Relaxed crystal structures

Nd5Ir2Pb (I4/mcm), relaxed in r2SCAN:
{"group": "I4/mcm", "cell": {"a": 8.009, "c": 14.069}, "sites": [["Nd", "4c", 0, 0, 0], ["Nd", "16l", 0.1597, 0.6597, 0.1316], ["Ir", "8h", 0.3602, 0.8602, 0], ["Pb", "4a", 0, 0, 0.25]]}

Nd5Ni2Bi (I4/mcm), relaxed in r2SCAN:
{"group": "I4/mcm", "cell": {"a": 7.997, "c": 13.672}, "sites": [["Nd", "4c", 0, 0, 0], ["Nd", "16l", 0.1548, 0.6548, 0.1344], ["Ni", "8h", 0.37, 0.87, 0], ["Bi", "4a", 0, 0, 0.25]]}

Nd5Ir2Bi (I4/mcm), relaxed in r2SCAN:
{"group": "I4/mcm", "cell": {"a": 8.048, "c": 13.983}, "sites": [["Nd", "4c", 0, 0, 0], ["Nd", "16l", 0.157, 0.657, 0.1314], ["Ir", "8h", 0.3583, 0.8583, 0], ["Bi", "4a", 0, 0, 0.25]]}

V5GeSi2 (I4/mcm), relaxed in PBEsol:
{"group": "I4/mcm", "cell": {"a": 6.167, "c": 10.986}, "sites": [["V", "4c", 0, 0, 0], ["V", "16l", 0.1635, 0.6635, 0.1505], ["Ge", "4a", 0, 0, 0.25], ["Si", "8h", 0.3661, 0.8661, 0]]}

Gd5Pd2Sb (I4/mcm), relaxed in r2SCAN:
{"group": "I4/mcm", "cell": {"a": 7.807, "c": 13.912}, "sites": [["Gd", "4c", 0, 0, 0], ["Gd", "16l", 0.161, 0.661, 0.1411], ["Pd", "8h", 0.3701, 0.8701, 0], ["Sb", "4a", 0, 0, 0.25]]}

Nd5Ni2Sb (I4/mcm), relaxed in r2SCAN:
{"group": "I4/mcm", "cell": {"a": 7.983, "c": 13.414}, "sites": [["Nd", "4c", 0, 0, 0], ["Nd", "16l", 0.1563, 0.6563, 0.1369], ["Ni", "8h", 0.373, 0.873, 0], ["Sb", "4a", 0, 0, 0.25]]}

Nd5Pt2Bi (I4/mcm), relaxed in r2SCAN:
{"group": "I4/mcm", "cell": {"a": 8.133, "c": 13.895}, "sites": [["Nd", "4c", 0, 0, 0], ["Nd", "16l", 0.156, 0.656, 0.1357], ["Pt", "8h", 0.3615, 0.8615, 0], ["Bi", "4a", 0, 0, 0.25]]}

Nd5Pd2Bi (I4/mcm), relaxed in r2SCAN:
{"group": "I4/mcm", "cell": {"a": 8.178, "c": 13.711}, "sites": [["Nd", "4c", 0, 0, 0], ["Nd", "16l", 0.1543, 0.6543, 0.1397], ["Pd", "8h", 0.3655, 0.8655, 0], ["Bi", "4a", 0, 0, 0.25]]}
